Relaxed surfaces of Rh4Zn3Al (P4/mmm)

Miller indices refer to the conventional cell with roughly a = 3.0 Å, c = 12.1 Å. A slab's termination, or an adsorbate's site, needn't be the most stable one. Unless it was free, the lattice is the bulk crystal's, which may come from another functional.

A (001) slab (1 Al, 4 Rh and 3 Zn atoms), relaxed in RPBE with the first 5 atoms held:
8
Lattice="3.0308 0 0 0 3.0308 0 0 0 24.9485" pbc="T T F"
Zn 1.515 1.515 5.988
Rh 0 0 7.393
Zn 1.515 1.515 8.961
Rh 0 0 10.498
Zn 1.515 1.515 12.002
Rh 0 0 13.566
Al 1.515 1.515 15.06
Rh 0 0 16.422

A (001) slab with S added as an adsorbate (4 Al, 16 Rh, 1 S and 12 Zn atoms), relaxed in RPBE with the first 20 atoms held:
33
Lattice="6.0616 0 0 0 6.0616 0 0 0 24.9485" pbc="T T F"
Zn 1.515 1.515 5.988
Zn 4.546 1.515 5.988
Zn 1.515 4.546 5.988
Zn 4.546 4.546 5.988
Rh 0 0 7.393
Rh 3.031 0 7.393
Rh 0 3.031 7.393
Rh 3.031 3.031 7.393
Zn 1.515 1.515 8.961
Zn 4.546 1.515 8.961
Zn 1.515 4.546 8.961
Zn 4.546 4.546 8.961
Rh 0 0 10.498
Rh 3.031 0 10.498
Rh 0 3.031 10.498
Rh 3.031 3.031 10.498
Zn 1.515 1.515 12.002
Zn 4.546 1.515 12.002
Zn 1.515 4.546 12.002
Zn 4.546 4.546 12.002
Rh 0.009 0.009 13.583
Rh 3.022 0.009 13.583
Rh 0.009 3.022 13.583
Rh 3.022 3.022 13.583
Al 4.546 4.546 14.941
Al 1.516 1.516 15.063
Al 4.546 1.515 15.094
Al 1.515 4.546 15.094
Rh 3.071 3.071 16.511
Rh 6.022 3.071 16.511
Rh 3.071 6.022 16.511
Rh 6.022 6.022 16.511
S 4.546 4.546 17.614
